Relaxed structures: GaTaO4

In GaTaO4, one Ga atom in 4 was replaced by P or Te. All runs used one cell of 24 atoms, in which the atoms and the lattice relaxed.

P substituting for Ga in GaTaO4 (P2/c), 1 in 4, relaxed in r2SCAN:
24
Lattice="-4.6052 -0.0337 -5.0886 4.6475 -0.0717 -5.0447 4.6499 -5.6586 -0.0367" pbc="T T T"
Ga 0.017 -1.057 -9.004
Ta 2.396 -3.901 -8.932
O 1.25 -2.206 -8.067
O 5.686 -5.142 -7.947
O 3.326 -3.426 -7.335
O -0.912 -0.713 -7.219
P 4.793 -5.257 -6.556
Ta 2.374 -2.018 -6.459
O 1.035 -0.702 -5.622
O 1.293 -3.546 -5.488
O -3.529 -0.642 -5.521
O 6.013 -3.381 -5.412
O 8.237 -5.072 -4.669
O 3.353 -2.249 -4.685
O -1.161 -2.148 -4.701
O 3.449 -5.144 -4.349
Ta 2.363 -3.815 -3.811
Ga -0.01 -0.91 -3.739
O 5.722 -5.009 -2.984
O 1.295 -2.108 -2.926
O 3.362 -3.48 -2.131
O -1.023 -0.67 -2.02
Ga 4.644 -4.739 -1.313
Ta 2.267 -1.87 -1.223

P substituting for Ga in GaTaO4 (P2/c), 1 in 4, relaxed in PBEsol:
24
Lattice="-4.6108 -0.033 -5.0837 4.6437 -0.0608 -5.0313 4.6447 -5.6366 -0.0261" pbc="T T T"
Ga 0.006 -1.039 -8.98
Ta 2.382 -3.871 -8.905
O 1.245 -2.195 -8.05
O 5.674 -5.099 -7.92
O 3.322 -3.426 -7.297
O -0.926 -0.693 -7.193
P 4.771 -5.193 -6.516
Ta 2.363 -1.999 -6.437
O 1.031 -0.688 -5.6
O 1.279 -3.521 -5.469
O -3.534 -0.643 -5.514
O 6.003 -3.382 -5.406
O 3.346 -2.233 -4.674
O -1.172 -2.148 -4.689
O 8.229 -5.044 -4.648
O 3.45 -5.119 -4.363
Ta 2.35 -3.796 -3.802
Ga -0.005 -0.904 -3.74
O 5.715 -4.986 -2.967
O 1.294 -2.105 -2.919
O 3.362 -3.459 -2.129
O -1.03 -0.667 -2.025
Ga 4.639 -4.722 -1.302
Ta 2.274 -1.87 -1.218

Te substituting for Ga in GaTaO4 (P2/c), 1 in 4, relaxed in r2SCAN:
24
Lattice="-4.701 0 -5.1573 4.6643 0 -5.0402 4.6827 -5.6378 0.0586" pbc="T T T"
Ga -0.003 -0.942 -9.055
Ta 2.309 -3.807 -8.894
O 5.759 -5.04 -8.131
O 1.21 -2.126 -8.048
O 3.317 -3.346 -7.308
O -1.06 -0.675 -7.296
Ta 2.282 -1.871 -6.398
Te 4.66 -4.823 -6.315
O -3.622 -0.654 -5.634
O 1.28 -3.489 -5.508
O 1.015 -0.675 -5.451
O 6.003 -3.346 -5.321
O 3.387 -2.174 -4.693
O -1.256 -2.126 -4.698
O 8.272 -4.973 -4.579
O 3.561 -5.04 -4.499
Ta 2.328 -3.714 -3.795
Ga -0.043 -0.942 -3.692
O 5.748 -4.973 -2.894
O 1.268 -2.174 -2.896
O 3.375 -3.489 -2.082
O -1.088 -0.654 -2.073
Ga 4.678 -4.73 -1.216
Ta 2.373 -1.871 -1.192

Te substituting for Ga in GaTaO4 (P2/c), 1 in 4, relaxed in PBEsol:
24
Lattice="-4.6978 0 -5.151 4.6581 0 -5.0313 4.678 -5.6441 0.0599" pbc="T T T"
Ga -0.005 -0.938 -9.037
Ta 2.304 -3.798 -8.88
O 5.75 -5.038 -8.122
O 1.215 -2.135 -8.033
O 3.333 -3.356 -7.286
O -1.073 -0.689 -7.293
Ta 2.27 -1.874 -6.376
Te 4.653 -4.795 -6.304
O -3.615 -0.659 -5.63
O 1.283 -3.496 -5.499
O 1.023 -0.689 -5.435
O 5.973 -3.356 -5.322
O 3.386 -2.181 -4.686
O -1.265 -2.135 -4.695
O 8.259 -4.974 -4.566
O 3.557 -5.038 -4.486
Ta 2.324 -3.708 -3.788
Ga -0.044 -0.938 -3.691
O 5.745 -4.974 -2.891
O 1.262 -2.181 -2.891
O 3.365 -3.496 -2.078
O -1.093 -0.659 -2.066
Ga 4.673 -4.744 -1.213
Ta 2.378 -1.874 -1.201
